Relaxed structures: Fd-3m ZnGa2O4(110) on F-43m AlAs(110)

1 cell of ZnGa2O4(110) on 2 of AlAs(110), with [1-10] along [001]; the film is strained by −3.7% and −3.7% in the plane and +3.3% along its normal. The learned potential PET-MAD placed the film on the substrate, for up to three pairs of terminations. DFT then relaxed up to 6 Å on each side of the interface, with the rest of the substrate held and the rest of the film rigid, and the same atoms of each slab alone.

The strained slab of Fd-3m ZnGa2O4(110) alone (28 Ga, 56 O and 14 Zn atoms), relaxed in r2SCAN+rVV10:
98
Lattice="0 5.6672 0 -8.0146 0 0 0 0 35.84" pbc="T T F"
O -5.782 2.445 7.008
Ga -7.452 2.44 7.482
O -1.311 2.439 7.451
Zn -4.603 2.439 8.494
O -7.651 1.095 8.847
O -7.652 3.782 8.85
O -3.434 0.948 8.863
Ga -1.622 1.126 8.883
Ga -1.622 3.751 8.884
O -3.434 3.929 8.863
Zn -6.563 5.272 9.066
O -1.547 5.272 10.084
Ga -3.532 5.272 10.215
O -1.39 2.438 10.271
Ga -7.498 2.438 10.401
O -5.59 2.438 10.453
O -5.426 5.272 10.516
O -3.546 0.868 11.842
Ga -5.469 1.036 11.849
Ga -5.469 3.84 11.849
O -3.546 4.008 11.841
Zn -0.597 5.271 11.828
O -7.438 1.135 11.863
Zn -2.475 2.438 11.889
O -7.438 3.74 11.863
O -5.563 2.438 13.208
O -5.423 5.271 13.208
Ga -7.497 2.438 13.361
Ga -3.49 5.272 13.363
O -1.416 2.437 13.515
O -1.556 5.272 13.515
O -3.428 0.884 14.881
Ga -1.486 1.021 14.881
O -7.558 1.158 14.881
Zn -4.563 2.435 14.881
O -7.554 3.721 14.88
Ga -1.486 3.854 14.881
O -3.432 3.986 14.88
Zn -6.424 5.274 14.881
O -1.415 2.437 16.247
O -1.556 5.272 16.247
Ga -7.497 2.438 16.401
Ga -3.49 5.271 16.4
O -5.563 2.438 16.554
O -5.423 5.271 16.554
O -3.547 0.888 17.919
Ga -5.493 1.021 17.92
O -7.439 1.153 17.919
Zn -2.417 2.441 17.92
O -7.436 3.718 17.92
Ga -5.493 3.854 17.92
O -3.55 3.991 17.92
Zn -0.556 5.269 17.92
O -5.563 2.438 19.286
O -5.423 5.271 19.286
Ga -7.497 2.438 19.439
Ga -3.49 5.272 19.441
O -1.416 2.437 19.593
O -1.556 5.272 19.593
O -3.428 0.884 20.959
Ga -1.486 1.021 20.959
O -7.558 1.158 20.959
Zn -4.563 2.435 20.959
O -7.554 3.721 20.958
Ga -1.486 3.854 20.959
O -3.432 3.986 20.958
Zn -6.424 5.274 20.959
O -1.415 2.437 22.325
O -1.556 5.272 22.325
Ga -7.497 2.438 22.479
Ga -3.49 5.271 22.478
O -5.563 2.438 22.632
O -5.423 5.271 22.632
Zn -2.481 2.438 23.948
O -3.545 0.866 24
Ga -5.468 1.037 23.992
O -7.437 1.132 23.977
O -7.438 3.742 23.977
Ga -5.469 3.839 23.993
O -3.545 4.011 24.001
Zn -0.6 5.271 24.011
O -5.421 5.272 25.324
Ga -7.495 2.437 25.439
O -5.593 2.437 25.387
O -1.387 2.436 25.563
Ga -3.529 5.274 25.628
O -1.546 5.274 25.753
Zn -6.569 5.269 26.764
O -3.427 0.947 26.989
O -7.653 1.093 26.999
Ga -1.615 1.125 26.957
O -7.659 3.781 26.987
Ga -1.617 3.751 26.953
O -3.427 3.933 26.987
Zn -4.587 2.44 27.365
Ga -7.45 2.443 28.363
O -1.31 2.439 28.389
O -5.78 2.461 28.84
